Relaxed structures from a DFT study of a free-standing 1.19 nm diameter [100] nanowire of NiSi (Pnma); 48 atoms per repeat

They can include metastable forms, forms that only their symmetry keeps from distorting, and reference structures, such as a clean host or a free molecule. Many lattices were held, and may come from another functional.

A wire (24 Ni and 24 Si atoms), relaxed in PBEsol:
48
Lattice="5.1166 0 0 0 22.6 0 0 -11.3 19.5722" pbc="T F F"
Si 0.803 5.691 4.497
Ni 2.425 4.077 4.793
Ni 2.438 7.25 4.87
Ni 5.039 3.836 5.377
Ni 4.923 7.47 5.449
Si 3.657 5.62 5.735
Si 3.432 2.406 5.896
Si 3.334 8.994 6.12
Si 1.489 7.264 6.849
Si 1.588 3.777 6.875
Ni 5.089 2.226 7.427
Ni 0.071 5.452 7.433
Si 1.861 10.455 7.537
Ni 0.006 8.872 7.582
Ni 2.637 2.099 8.035
Ni 2.613 5.612 8.018
Ni 2.62 8.466 8.342
Si 4.1 3.847 8.66
Si 4.283 7.053 8.787
Si 4.219 10.492 8.8
Si 4.176 0.766 9.014
Si 0.96 2.212 9.495
Si 1.005 5.419 9.61
Si 0.875 8.732 9.758
Ni 2.455 10.289 10.162
Ni 2.537 3.757 10.286
Ni 2.519 7.073 10.365
Ni 2.521 0.975 10.476
Ni 5.09 3.816 10.864
Ni 5.038 10.39 10.903
Ni 5.065 6.991 10.958
Ni 0.005 0.966 11.055
Si 3.575 8.811 11.478
Si 3.444 5.418 11.565
Si 3.575 2.299 11.871
Si 1.655 10.206 12.302
Si 1.646 3.932 12.435
Si 1.609 1.063 12.623
Si 1.547 6.998 12.559
Ni 5.115 5.316 12.995
Ni 0.112 8.722 12.962
Ni 0.09 2.585 13.278
Ni 2.691 8.587 13.543
Ni 2.66 2.674 13.903
Ni 2.641 5.474 13.878
Si 4.323 7.106 14.273
Si 4.263 4.028 14.772
Si 0.819 5.638 15.264

A wire (24 Ni and 24 Si atoms), relaxed in r2SCAN:
48
Lattice="5.1166 0 0 0 22.6 0 0 -11.3 19.5722" pbc="T F F"
Si 0.805 5.658 4.409
Ni 2.44 4.072 4.757
Ni 2.451 7.193 4.824
Ni 5.056 3.812 5.332
Ni 4.959 7.447 5.382
Si 3.709 5.599 5.667
Si 3.437 2.404 5.882
Si 3.373 8.943 6.038
Si 1.6 3.768 6.827
Si 1.493 7.282 6.797
Si 1.95 10.441 7.341
Ni 5.076 2.267 7.437
Ni 0.066 5.43 7.42
Ni 0.032 8.914 7.54
Ni 2.629 2.124 8.042
Ni 2.612 5.633 7.978
Ni 2.624 8.478 8.293
Si 4.078 3.866 8.69
Si 4.293 7.069 8.749
Si 4.133 10.468 8.795
Si 4.171 0.783 9.016
Si 0.945 2.234 9.505
Si 1.015 5.43 9.584
Si 0.862 8.74 9.691
Ni 2.529 3.783 10.343
Ni 2.46 10.199 10.257
Ni 2.532 7.107 10.362
Ni 2.516 1.004 10.474
Ni 5.09 3.866 10.891
Ni 5.079 7.001 10.928
Ni 5.037 10.331 10.905
Ni 5.115 0.978 11.057
Si 3.435 5.452 11.609
Si 3.571 8.794 11.584
Si 3.56 2.297 11.894
Si 1.624 10.168 12.373
Si 1.618 3.953 12.5
Si 1.568 7.026 12.534
Si 1.61 1.041 12.623
Ni 0.1 8.675 13.031
Ni 5.113 5.413 13.053
Ni 0.086 2.544 13.287
Ni 2.669 8.558 13.64
Ni 2.648 2.66 13.925
Ni 2.623 5.518 13.92
Si 4.312 7.141 14.445
Si 4.28 4.01 14.762
Si 0.774 5.626 15.337
